Relaxed structures from a DFT study of the intrinsic stacking fault on (111) in a random zinc-blende Ga0.5In0.5As alloy

They can include metastable forms and reference structures, such as a clean host or a free molecule. Learned potentials proposed many of the starting structures, and made any amorphous part.

The alloy (72 As, 36 Ga and 36 In atoms), relaxed in r2SCAN:
144
Lattice="12.4924 -7.2125 0 0 14.425 0 2.0821 1.2021 20.4236" pbc="T T T"
Ga 12.515 4.77 0.343
In 10.459 -5.988 0.43
In 8.363 -2.41 0.447
Ga 12.508 -2.423 0.402
In 6.15 1.232 0.409
In 10.489 1.236 0.389
Ga 8.371 4.85 0.426
Ga 2.052 8.411 0.397
Ga 4.067 12.015 0.384
Ga 2.055 1.194 0.454
In 4.119 4.805 0.486
In 6.249 8.43 0.472
As 12.447 4.75 2.799
As 4.147 11.99 2.845
As 12.486 -2.395 2.916
As 2.042 1.371 2.946
As 8.246 4.878 2.906
As 2.077 8.261 2.878
As 10.38 1.02 2.996
As 6.069 1.264 3.024
As 8.463 -2.486 3.074
As 4.156 4.843 3.125
As 6.431 8.37 3.079
As 10.451 8.574 3.051
In 2.029 13.265 3.744
Ga 12.483 -4.7 3.806
In 6.276 -1.23 3.825
In 12.475 2.334 3.839
In 8.302 2.397 3.796
Ga 4.091 2.465 3.841
Ga 2.028 5.956 3.772
Ga 6.253 6.032 3.84
In 10.416 6.068 3.83
In 4.194 9.532 3.798
Ga 10.464 -1.278 3.877
Ga 8.406 9.623 3.92
As 12.358 -4.692 6.307
As 4.161 2.359 6.302
As 1.894 5.95 6.261
As 6.289 6.116 6.323
As 10.424 -1.198 6.399
As 8.489 2.363 6.41
As 4.255 9.486 6.431
As 8.374 9.624 6.402
As 1.968 13.137 6.381
As 6.393 -1.309 6.45
As 12.378 2.468 6.469
As 10.549 6.137 6.476
Ga 8.43 -2.453 7.242
Ga 12.422 -2.403 7.229
In 1.968 1.218 7.208
In 4.115 4.847 7.163
In 8.402 4.838 7.249
Ga 6.348 8.436 7.208
Ga 10.42 8.498 7.232
In 4.169 11.974 7.224
In 6.325 1.185 7.257
Ga 10.44 1.154 7.284
Ga 12.465 4.8 7.276
In 2.022 8.376 7.275
As 8.478 -2.454 9.74
As 12.482 4.654 9.742
As 6.414 8.494 9.697
As 10.422 8.53 9.74
As 12.475 -2.41 9.755
As 10.412 1.134 9.8
As 1.919 1.283 9.836
As 4.038 4.907 9.804
As 4.155 12.045 9.822
As 6.364 1.286 9.884
As 8.341 4.689 9.856
As 1.962 8.335 9.907
Ga 12.413 -4.747 10.643
Ga 10.452 -1.238 10.594
Ga 12.427 2.345 10.624
Ga 1.989 5.984 10.602
In 4.186 9.569 10.645
Ga 8.402 9.663 10.631
In 6.331 -1.218 10.652
In 4.131 2.426 10.687
Ga 8.426 2.382 10.667
In 6.251 6.042 10.651
In 10.436 6.038 10.651
In 2.017 13.234 10.704
As 2.09 5.968 13.043
As 12.351 -4.882 13.14
As 10.391 -1.343 13.076
As 8.484 2.464 13.139
As 12.41 2.485 13.095
As 8.323 9.645 13.162
As 6.146 -1.281 13.266
As 4.186 2.255 13.3
As 6.384 6.068 13.262
As 10.432 6.059 13.286
As 4.253 9.669 13.264
As 2.054 13.351 13.324
Ga 10.388 -3.638 13.979
In 8.314 -0.009 14.021
In 12.474 -0.005 13.986
In 2.023 3.545 14.046
Ga 10.457 3.682 14.002
Ga 8.384 7.289 13.998
Ga 6.267 10.812 14.046
Ga 4.165 -0.068 14.114
In 6.301 3.58 14.112
In 4.173 7.189 14.08
Ga 12.465 7.228 14.055
In 2.064 10.85 14.122
As 8.303 7.27 16.443
As 10.523 -3.491 16.476
As 10.543 3.676 16.477
As 12.542 7.112 16.515
As 6.136 10.863 16.512
As 4.243 -0.107 16.589
As 12.6 -0.023 16.626
As 8.21 0.133 16.636
As 6.114 3.547 16.75
As 2.066 3.675 16.669
As 4.032 7.099 16.698
As 2.08 10.769 16.77
In 8.305 -2.366 17.411
Ga 12.545 -2.353 17.406
In 10.44 1.233 17.42
In 8.349 4.822 17.398
Ga 12.524 4.813 17.433
In 6.17 8.418 17.429
In 10.454 8.442 17.369
In 2.131 1.175 17.472
Ga 6.15 1.182 17.495
Ga 4.092 4.775 17.528
Ga 2.093 8.376 17.51
Ga 4.144 11.989 17.466
As 12.59 -2.345 19.876
As 12.499 4.94 19.932
As 8.216 -2.324 20.035
As 6.091 1.144 19.978
As 10.402 1.25 20.019
As 4.071 4.717 20.005
As 8.43 4.922 20.019
As 2.193 8.332 19.972
As 10.429 8.355 19.99
As 6.148 8.477 20.048
As 4.142 11.976 19.975
As 2.191 1.12 20.099

The alloy (72 As, 36 Ga and 36 In atoms), relaxed in r2SCAN:
144
Lattice="12.4924 -7.2125 0 0 14.425 0 -2.0821 1.2021 20.4269" pbc="T T T"
In 8.336 -2.41 0.419
Ga 2.066 1.188 0.444
In 6.153 1.22 0.376
In 10.476 1.252 0.429
Ga 0.025 4.798 0.429
Ga 8.354 4.842 0.395
Ga 2.06 8.414 0.368
Ga 0.03 11.987 0.375
Ga 4.077 12.011 0.352
In 10.449 -5.983 0.46
In 4.122 4.8 0.496
In 6.232 8.421 0.475
As 2.114 8.269 2.836
As -0.018 11.971 2.842
As 4.175 11.988 2.808
As 2.077 1.36 2.929
As 8.217 4.862 2.863
As 8.412 -2.475 3.04
As 10.357 1.051 3.044
As 6.076 1.243 2.985
As 0.016 4.828 2.952
As 10.437 -5.842 3.086
As 4.176 4.836 3.14
As 6.401 8.363 3.086
Ga 10.418 -1.293 3.82
In 2.098 -1.162 3.758
Ga 4.131 2.449 3.834
In 8.245 2.417 3.838
Ga 0.032 2.488 3.782
Ga 2.076 5.998 3.787
In 10.37 6.041 3.778
In 0.03 9.519 3.824
In 4.186 9.565 3.821
Ga 8.355 -4.779 3.902
In 6.247 -1.218 3.877
Ga 6.273 6.027 3.868
As 10.251 -1.288 6.299
As 0.035 2.381 6.259
As 4.305 2.351 6.297
As 2.101 6.152 6.283
As 8.183 -4.708 6.372
As 10.307 5.915 6.406
As 6.385 6.124 6.369
As 0.113 9.494 6.449
As 2.243 13.123 6.399
As 6.238 -1.199 6.529
As 8.202 2.462 6.473
As 4.194 9.634 6.469
In 2.17 1.184 7.235
In -0.016 4.844 7.191
In 4.224 4.833 7.153
Ga 2.18 8.438 7.247
In 10.333 8.437 7.189
Ga 6.24 8.466 7.237
In 0.03 11.986 7.221
Ga 8.266 -2.409 7.267
Ga 6.245 1.179 7.291
In 10.356 1.163 7.257
Ga 8.285 4.799 7.261
Ga 4.238 11.976 7.3
As 8.309 4.662 9.73
As 2.24 8.483 9.727
As 6.253 8.514 9.744
As 4.295 -2.456 9.783
As 8.311 -2.412 9.782
As 6.232 1.151 9.804
As 4.176 4.687 9.784
As -0.12 4.903 9.823
As 10.261 8.498 9.823
As -0.003 12.044 9.82
As 10.282 1.125 9.895
As 2.205 1.286 9.865
Ga 8.253 -4.759 10.639
Ga 6.281 -1.23 10.597
Ga 10.319 -1.224 10.609
Ga 8.257 2.353 10.615
In 6.256 6.025 10.647
In 0.009 9.569 10.649
Ga 4.234 9.651 10.645
In 2.154 -1.207 10.673
In -0.027 2.419 10.689
Ga 4.253 2.4 10.659
In 2.102 6.026 10.653
In 10.344 6.023 10.688
As 10.423 -1.243 13.049
As 6.229 -1.338 13.079
As 4.313 2.476 13.132
As 8.245 2.485 13.09
As 8.188 9.538 13.138
As 4.161 9.643 13.172
As 0.019 2.253 13.302
As 2.225 6.066 13.265
As 6.264 6.055 13.282
As 10.377 6.135 13.313
As 0.083 9.671 13.266
As 1.976 13.151 13.281
In 4.151 0 14.015
In 8.314 -0.003 13.988
Ga 6.293 3.682 14
Ga 4.223 7.288 14.002
Ga 2.1 10.813 14.044
Ga 6.23 10.788 13.978
In 10.35 -3.668 14.05
In 2.131 3.581 14.115
In 10.388 3.639 14.124
In 0.012 7.19 14.083
Ga 8.299 7.224 14.053
Ga -0.011 14.358 14.118
As 4.15 7.268 16.443
As 6.372 -3.49 16.475
As 6.387 3.678 16.475
As 8.381 7.111 16.518
As 1.97 10.861 16.508
As 8.445 -0.027 16.629
As 4.055 0.136 16.631
As 0.074 14.319 16.59
As 10.399 -3.541 16.678
As 1.948 3.546 16.748
As -0.131 7.101 16.704
As 10.411 3.555 16.773
In 4.144 -2.371 17.387
Ga 8.389 -2.353 17.424
In 6.287 1.236 17.413
In 4.184 4.818 17.385
Ga 8.367 4.814 17.443
In 2.014 8.414 17.418
In 6.296 8.446 17.376
In 10.457 -6.039 17.489
Ga 1.989 1.179 17.48
Ga 10.419 1.164 17.525
Ga -0.07 4.778 17.536
Ga -0.021 11.992 17.464
As 8.428 -2.34 19.901
As 8.339 4.946 19.947
As 1.926 1.138 19.957
As 6.248 1.253 20.01
As -0.094 4.718 20.015
As 4.253 4.914 20.001
As -1.985 8.341 19.992
As 6.259 8.359 19.998
As 1.982 8.463 20.034
As -0.025 11.982 19.971
As 4.044 12.083 20.007
As -1.981 15.548 20.12

The alloy (72 As, 36 Ga and 36 In atoms), relaxed in r2SCAN:
144
Lattice="12.4924 -7.2125 0 0 14.425 0 0 -2.4042 20.4246" pbc="T T T"
In 10.449 -5.991 0.419
In 8.356 -2.427 0.43
In 6.15 1.233 0.433
In 10.469 1.238 0.395
Ga 0.022 4.789 0.432
Ga 8.361 4.841 0.394
Ga 2.055 8.404 0.405
Ga 0.021 11.987 0.368
Ga 4.068 12.008 0.366
Ga 2.063 1.192 0.453
In 4.13 4.798 0.453
In 6.251 8.415 0.487
As 4.156 -2.441 2.819
As 12.449 4.766 2.832
As 2.06 1.378 2.943
As 8.228 4.867 2.865
As 2.096 8.254 2.885
As 10.435 -5.85 3.036
As 10.346 1.036 3.001
As 0.009 4.817 2.959
As 8.455 -2.506 3.053
As 6.075 1.28 3.055
As 4.186 4.841 3.083
As 6.438 8.349 3.1
In 2.064 -1.151 3.74
Ga 12.481 -4.736 3.794
Ga 10.435 -1.275 3.847
In 6.278 -1.235 3.793
In 12.474 2.317 3.807
Ga 2.089 5.943 3.781
In 10.363 6.069 3.797
In 4.213 9.541 3.801
Ga 8.4 -4.808 3.946
In 8.294 2.436 3.863
Ga 4.096 2.497 3.859
Ga 6.265 6.004 3.857
As 12.337 -4.869 6.277
As 10.306 -1.152 6.342
As 4.176 2.526 6.333
As 2.168 5.899 6.274
As 8.339 -4.796 6.441
As 6.397 -1.255 6.411
As 2.097 -1.242 6.372
As 12.396 2.335 6.428
As 6.297 6.007 6.363
As 10.26 6.109 6.437
As 4.314 9.524 6.432
As 8.462 2.547 6.498
Ga 10.349 -5.994 7.249
In 12.448 -2.418 7.222
In 2.04 1.245 7.213
In 6.306 1.235 7.221
Ga 10.385 1.171 7.232
Ga 4.242 4.857 7.161
In 2.104 8.35 7.197
Ga 6.338 8.356 7.228
In 4.251 -2.429 7.299
Ga 8.371 -2.434 7.268
In 12.395 4.831 7.265
Ga 8.309 4.888 7.294
As 10.394 1.033 9.71
As 4.316 4.901 9.663
As 6.395 8.36 9.731
As 10.397 -6.008 9.77
As 8.339 -2.46 9.787
As 6.247 1.081 9.835
As 1.954 1.299 9.841
As 8.319 4.919 9.783
As 2.08 8.426 9.799
As 12.377 -2.472 9.865
As 4.288 -2.329 9.916
As 12.33 4.882 9.882
Ga 8.368 -4.836 10.585
Ga 12.397 -4.816 10.605
Ga 10.353 -1.261 10.615
In 8.349 2.411 10.645
In 4.171 2.453 10.641
In 2.099 5.961 10.646
Ga 6.297 6.06 10.638
In 2.052 -1.185 10.711
Ga 6.351 -1.219 10.667
In 12.426 2.389 10.691
Ga 10.324 6.075 10.655
In 4.248 9.584 10.655
As 0.005 2.375 13.046
As 8.304 -4.944 13.07
As 6.406 -1.138 13.139
As 10.333 -1.123 13.088
As 10.265 5.94 13.149
As 6.231 6.041 13.167
As 2.102 -1.352 13.318
As 8.352 2.449 13.281
As 4.302 2.469 13.255
As 12.463 2.521 13.316
As 2.168 6.06 13.263
As 4.059 9.534 13.269
In 12.431 -7.265 14.045
In 6.227 -3.612 14.017
In 10.385 -3.607 13.991
Ga 8.382 0.075 14
Ga 10.386 3.619 14.049
Ga 6.302 3.683 13.993
Ga 8.301 7.186 13.977
In 4.221 -0.02 14.107
In 12.473 0.026 14.129
In 2.091 3.584 14.087
Ga 4.178 7.206 14.052
Ga 2.077 10.746 14.118
As 6.224 3.665 16.437
As 8.471 0.071 16.473
As 10.465 3.509 16.511
As 4.049 7.262 16.515
As 8.444 7.336 16.473
As 10.517 -3.623 16.633
As 6.129 -3.472 16.634
As 2.162 10.712 16.594
As 12.478 -7.14 16.669
As 4.031 -0.054 16.744
As 1.952 3.498 16.706
As 0 7.161 16.776
Ga 10.468 -5.953 17.41
In 8.354 -2.369 17.424
In 6.271 1.212 17.378
Ga 10.448 1.212 17.435
In 4.094 4.817 17.426
In 8.373 4.84 17.357
In 6.223 8.45 17.406
Ga 4.071 -2.419 17.493
Ga 2.009 1.173 17.53
Ga 0.01 4.77 17.526
Ga 2.057 8.384 17.476
In 0.051 11.998 17.476
As 10.516 -5.951 19.881
As 10.42 1.334 19.935
As 4.015 -2.464 19.978
As 8.308 -2.366 20.023
As 1.986 1.109 20.007
As 6.349 1.298 19.993
As 0.103 4.725 19.994
As 8.341 4.742 19.976
As 4.068 4.869 20.044
As 2.052 8.365 19.985
As 6.129 8.474 20.028
As 0.109 11.938 20.107

The alloy (72 As, 36 Ga and 36 In atoms), relaxed in r2SCAN:
144
Lattice="12.4924 -7.2125 0 0 14.425 0 -2.0821 1.2021 20.4277" pbc="T T T"
In 8.352 -2.423 0.431
Ga 2.051 1.202 0.438
In 6.154 1.215 0.411
In 10.484 1.236 0.404
Ga 0.03 4.805 0.433
Ga 8.351 4.831 0.414
Ga 2.057 8.425 0.396
Ga 0.021 11.993 0.351
Ga 4.077 12.017 0.351
In 10.454 -5.99 0.468
In 4.127 4.805 0.466
In 6.25 8.419 0.472
As -0.041 11.994 2.811
As 4.166 12.001 2.805
As 2.037 1.389 2.924
As 8.204 4.848 2.887
As 2.089 8.294 2.876
As 10.371 1.03 3.014
As 6.07 1.249 3.027
As 0.02 4.848 2.959
As 10.442 -5.86 3.096
As 8.436 -2.498 3.055
As 4.169 4.844 3.102
As 6.424 8.358 3.082
In 2.071 -1.137 3.707
Ga 10.43 -1.292 3.843
In 6.267 -1.237 3.85
In 8.284 2.388 3.833
Ga -0.008 2.527 3.809
Ga 4.092 2.47 3.803
Ga 2.094 6.001 3.79
In 10.355 6.029 3.804
In -0.016 9.569 3.823
In 4.21 9.567 3.783
Ga 8.381 -4.804 3.929
Ga 6.243 6.023 3.857
As 4.165 2.405 6.242
As 10.317 -1.289 6.329
As 2.087 -1.186 6.326
As -0.121 2.528 6.29
As 6.271 6.118 6.346
As 2.197 6.157 6.271
As 10.231 5.916 6.436
As 4.308 9.62 6.41
As 8.333 9.605 6.405
As -0.117 9.714 6.44
As 6.357 -1.311 6.484
As 8.404 2.281 6.458
In -0.089 14.447 7.136
Ga 10.331 -3.602 7.203
In 6.272 3.62 7.216
In 2.088 3.674 7.191
In -0.043 7.205 7.195
Ga 4.236 7.288 7.167
Ga 8.294 7.259 7.201
Ga 8.354 -0.074 7.261
In 4.22 0.001 7.278
Ga 10.324 3.581 7.276
In 2.124 10.8 7.26
Ga 6.318 10.774 7.29
As 10.29 -3.568 9.718
As 10.274 3.538 9.749
As 4.176 7.35 9.67
As 8.312 7.367 9.68
As 0.02 14.393 9.743
As 6.247 -3.587 9.794
As 8.321 -0.028 9.776
As 2.234 3.515 9.824
As 6.266 3.526 9.848
As -0.116 7.078 9.812
As 4.319 0.056 9.915
As 2.199 10.734 9.87
Ga 8.278 -4.767 10.599
Ga 6.307 -1.233 10.624
Ga 10.329 -1.244 10.56
Ga 8.293 2.339 10.608
In -0.024 2.412 10.642
In 2.133 6.004 10.642
In 6.25 6.049 10.64
In 10.359 6.023 10.646
In 2.145 -1.209 10.689
Ga 4.262 2.4 10.695
In -0.033 9.567 10.652
Ga 4.239 9.629 10.667
As 10.431 -1.243 13.018
As 6.242 -1.354 13.111
As 8.261 2.461 13.096
As 8.206 9.525 13.117
As 4.305 2.475 13.168
As 4.175 9.633 13.2
As 0.018 2.258 13.272
As 2.242 6.071 13.264
As 6.263 6.052 13.284
As 10.38 6.134 13.288
As 0.068 9.686 13.273
As 1.962 13.157 13.299
In 10.355 -3.664 14.034
In 4.152 -0.01 14.026
In 8.33 -0.02 14.008
Ga 6.303 3.673 13.996
Ga 8.306 7.218 14.039
Ga 4.231 7.282 14.03
Ga 2.1 10.813 14.045
Ga 6.251 10.77 13.992
In 2.118 3.589 14.12
In 10.379 3.646 14.138
In 0.017 7.194 14.061
Ga -0.022 14.369 14.119
As 6.38 -3.501 16.488
As 6.39 3.672 16.473
As 8.383 7.106 16.505
As 4.147 7.264 16.469
As 1.969 10.864 16.509
As 8.447 -0.029 16.646
As 4.05 0.131 16.641
As 0.068 14.327 16.592
As 10.399 -3.534 16.662
As -0.128 7.104 16.686
As 1.941 3.548 16.752
As 10.408 3.562 16.782
In 4.149 -2.377 17.394
Ga 8.394 -2.358 17.432
In 6.281 1.232 17.421
In 4.187 4.806 17.388
Ga 8.361 4.815 17.445
In 2.007 8.421 17.429
In 6.303 8.434 17.383
In 10.451 -6.03 17.476
Ga 1.985 1.183 17.489
Ga 10.429 1.165 17.52
Ga -0.075 4.785 17.528
Ga -0.021 11.996 17.466
As 8.441 -2.348 19.908
As 8.334 4.939 19.945
As 1.925 1.147 19.969
As 6.243 1.242 20.02
As -0.095 4.726 20.005
As 4.26 4.899 20.005
As -1.967 8.341 19.987
As 6.271 8.344 20.005
As 1.983 8.479 20.046
As -0.024 11.985 19.975
As 4.052 12.084 20.015
As -1.983 15.552 20.103

The alloy (72 As, 36 Ga and 36 In atoms), relaxed in r2SCAN:
144
Lattice="12.4924 -7.2125 0 0 14.425 0 0 -2.4042 20.4255" pbc="T T T"
Ga 0.017 11.998 0.347
In 10.453 -5.989 0.447
In 8.354 -2.426 0.439
Ga 2.054 1.205 0.436
In 6.152 1.228 0.422
In 10.473 1.236 0.404
Ga 0.033 4.804 0.43
Ga 8.357 4.832 0.408
Ga 2.059 8.427 0.4
Ga 4.068 12.017 0.37
In 4.125 4.808 0.472
In 6.249 8.433 0.473
As 4.152 -2.434 2.828
As 12.449 4.773 2.805
As 2.048 1.39 2.923
As 8.221 4.84 2.881
As 2.101 8.291 2.88
As 10.359 1.015 3.013
As 6.078 1.254 3.04
As 0.03 4.836 2.956
As 10.445 -5.865 3.072
As 8.445 -2.517 3.062
As 4.176 4.841 3.109
As 6.429 8.365 3.082
In 2.053 -1.13 3.713
Ga 12.485 -4.705 3.795
Ga 10.442 -1.308 3.838
In 6.272 -1.244 3.824
In 12.47 2.34 3.798
Ga 4.099 2.47 3.829
Ga 2.096 5.999 3.79
Ga 6.263 6.026 3.826
In 10.363 6.038 3.798
In 4.217 9.558 3.824
Ga 8.396 -4.823 3.947
In 8.291 2.39 3.863
As 12.364 -4.716 6.27
As 10.339 -1.306 6.322
As 2.05 -1.165 6.334
As 4.168 2.41 6.276
As 6.301 6.122 6.302
As 2.193 6.158 6.271
As 8.359 -4.845 6.433
As 6.373 -1.317 6.449
As 12.363 2.489 6.407
As 10.24 5.939 6.428
As 8.417 2.293 6.494
As 4.321 9.599 6.461
In 12.383 -7.183 7.24
Ga 10.36 -3.614 7.217
Ga 8.376 -0.091 7.224
In 4.226 -0.03 7.239
In 12.447 -0.003 7.214
In 2.049 3.671 7.163
In 6.281 3.658 7.219
Ga 4.266 7.229 7.158
In 2.1 10.802 7.202
Ga 6.358 -3.645 7.285
Ga 10.354 3.622 7.265
Ga 8.299 7.229 7.254
As 10.39 -3.623 9.744
As 8.372 -0.095 9.719
As 10.401 3.765 9.729
As 4.274 7.112 9.655
As 6.402 -3.576 9.78
As 12.359 -0.078 9.841
As 1.952 3.487 9.786
As 6.246 3.76 9.843
As 8.305 7.242 9.771
As 2.096 10.783 9.796
As 12.357 -7.159 9.884
As 4.313 -0.084 9.862
Ga 8.376 -4.832 10.588
Ga 12.396 -4.806 10.587
Ga 10.355 -1.276 10.607
Ga 6.369 -1.229 10.616
In 8.347 2.405 10.64
In 2.09 5.969 10.632
Ga 10.322 6.058 10.64
In 4.245 9.565 10.613
In 2.068 -1.201 10.695
In 4.174 2.403 10.685
In 12.438 2.412 10.692
Ga 6.284 6.076 10.666
As 0.016 2.397 13.04
As 8.321 -4.952 13.083
As 6.401 -1.141 13.109
As 10.329 -1.141 13.093
As 10.262 5.92 13.147
As 6.237 6.053 13.197
As 4.056 9.54 13.242
As 2.099 -1.35 13.313
As 8.344 2.428 13.286
As 4.302 2.456 13.297
As 12.461 2.534 13.321
As 2.176 6.09 13.256
In 12.425 -7.255 14.026
In 6.231 -3.615 13.997
In 10.394 -3.614 14.015
Ga 8.375 0.055 14.001
Ga 6.306 3.681 14.004
Ga 8.314 7.182 13.996
In 4.222 -0.037 14.118
In 12.468 0.032 14.119
In 2.095 3.61 14.084
Ga 10.375 3.607 14.057
Ga 4.185 7.223 14.06
Ga 2.079 10.751 14.114
As 6.23 3.665 16.449
As 8.464 0.06 16.476
As 10.459 3.501 16.517
As 4.05 7.265 16.519
As 8.454 7.331 16.491
As 6.127 -3.471 16.618
As 2.163 10.713 16.589
As 12.479 -7.137 16.657
As 10.523 -3.629 16.652
As 1.953 3.506 16.703
As 4.033 -0.063 16.752
As 12.491 -0.049 16.77
Ga 10.475 -5.959 17.429
In 8.353 -2.378 17.426
In 6.269 1.211 17.387
Ga 10.442 1.203 17.436
In 4.096 4.818 17.429
In 8.378 4.836 17.38
In 6.226 8.456 17.399
Ga 4.072 -2.425 17.495
Ga 2.011 1.178 17.519
Ga 0.014 4.777 17.529
Ga 2.057 8.389 17.471
In 0.049 12.001 17.462
As 10.522 -5.948 19.902
As 10.415 1.331 19.936
As 4.011 -2.458 19.978
As 8.313 -2.366 20.024
As 1.989 1.123 19.996
As 6.341 1.303 20.003
As 0.11 4.74 19.995
As 8.344 4.743 20
As 4.067 4.877 20.048
As 2.053 8.381 19.977
As 6.127 8.492 20.02
As 0.103 11.95 20.091

The alloy (72 As, 36 Ga and 36 In atoms), relaxed in r2SCAN:
144
Lattice="12.4924 -7.2125 0 0 14.425 0 2.0821 1.2021 20.427" pbc="T T T"
Ga 12.505 4.779 0.337
In 8.353 -2.422 0.433
Ga 12.52 -2.411 0.418
Ga 2.052 1.202 0.437
In 6.148 1.223 0.429
In 10.476 1.23 0.396
Ga 8.353 4.834 0.417
Ga 2.058 8.425 0.391
In 10.454 8.425 0.449
Ga 4.074 12.016 0.37
In 4.123 4.81 0.471
In 6.243 8.427 0.493
As 12.443 4.769 2.794
As 4.171 11.999 2.829
As 12.517 -2.373 2.94
As 2.049 1.387 2.924
As 8.218 4.854 2.893
As 2.102 8.29 2.869
As 10.369 1.018 3.005
As 6.071 1.259 3.048
As 8.454 -2.502 3.056
As 4.174 4.853 3.106
As 6.423 8.368 3.105
As 10.454 8.549 3.074
In 2.052 13.279 3.689
Ga 12.489 -4.695 3.783
Ga 10.449 -1.299 3.848
In 6.288 -1.235 3.849
In 12.48 2.34 3.794
In 8.296 2.393 3.833
Ga 4.09 2.488 3.828
Ga 2.083 5.997 3.775
In 10.37 6.026 3.827
In 4.202 9.566 3.829
Ga 6.254 6.026 3.862
Ga 8.407 9.613 3.919
As 2.166 6.144 6.249
As 12.369 -4.696 6.258
As 10.351 -1.297 6.342
As 4.148 2.431 6.275
As 6.283 6.111 6.349
As 2.038 13.219 6.303
As 12.376 2.475 6.404
As 8.374 9.593 6.39
As 6.392 -1.314 6.48
As 8.429 2.287 6.455
As 10.253 5.916 6.466
As 4.29 9.598 6.468
Ga 10.365 -3.61 7.219
In 4.2 -0.03 7.157
In 6.298 3.613 7.224
In 2.033 3.682 7.212
Ga 4.208 7.223 7.154
Ga 8.308 7.258 7.214
In 12.408 7.264 7.195
Ga 6.358 10.748 7.242
Ga 8.403 -0.064 7.255
In 12.46 0.001 7.255
Ga 10.365 3.57 7.28
In 2.08 10.797 7.278
As 4.038 7.077 9.64
As 8.329 7.361 9.698
As 6.364 10.723 9.715
As 10.404 -3.578 9.75
As 4.171 -0.033 9.761
As 8.493 0.029 9.762
As 10.438 3.525 9.758
As 12.485 7.389 9.818
As 12.47 -0.019 9.903
As 6.383 3.515 9.851
As 1.946 3.66 9.862
As 1.946 10.753 9.893
In 6.326 -1.228 10.61
Ga 10.438 -1.242 10.624
Ga 8.438 2.375 10.619
Ga 2.026 6.004 10.586
In 6.257 6.024 10.613
In 10.399 6.031 10.64
In 4.17 9.535 10.606
Ga 8.387 9.657 10.631
Ga 12.408 -4.74 10.668
In 4.141 2.401 10.683
Ga 12.429 2.352 10.657
In 2.044 13.244 10.725
As 2.131 6.005 13.038
As 10.387 -1.354 13.111
As 8.478 2.46 13.112
As 12.406 2.478 13.131
As 12.352 -4.879 13.168
As 6.135 -1.275 13.239
As 6.392 6.072 13.239
As 8.33 9.643 13.173
As 4.256 9.679 13.237
As 4.184 2.254 13.303
As 10.416 6.043 13.286
As 2.058 13.358 13.347
Ga 10.389 -3.644 14.011
In 8.303 -0.007 14.015
In 12.486 -0.017 13.999
In 2.031 3.571 14.035
Ga 10.444 3.671 14.011
Ga 8.382 7.286 14.002
Ga 6.27 10.82 14.029
Ga 4.168 -0.062 14.126
In 6.301 3.585 14.097
In 4.203 7.212 14.093
Ga 12.454 7.222 14.056
In 2.07 10.85 14.126
As 8.305 7.268 16.447
As 10.529 -3.494 16.501
As 10.539 3.672 16.482
As 12.536 7.109 16.518
As 6.132 10.872 16.497
As 4.248 -0.101 16.596
As 12.607 -0.028 16.642
As 8.208 0.135 16.632
As 6.114 3.55 16.738
As 2.072 3.685 16.662
As 4.044 7.112 16.707
As 2.085 10.772 16.774
In 8.301 -2.368 17.403
Ga 12.554 -2.356 17.429
In 10.44 1.229 17.42
In 8.345 4.818 17.396
Ga 12.522 4.81 17.436
In 6.181 8.433 17.429
In 10.452 8.436 17.386
In 2.128 1.182 17.46
Ga 6.154 1.19 17.497
Ga 4.096 4.783 17.523
Ga 2.097 8.38 17.519
Ga 4.145 11.995 17.469
As 12.599 -2.351 19.902
As 12.491 4.933 19.936
As 8.21 -2.337 20.025
As 6.091 1.147 19.979
As 10.393 1.242 20.02
As 4.071 4.725 19.999
As 8.42 4.905 20.013
As 2.192 8.341 19.984
As 10.419 8.347 20.008
As 6.149 8.483 20.046
As 4.138 11.986 19.976
As 2.185 1.126 20.089
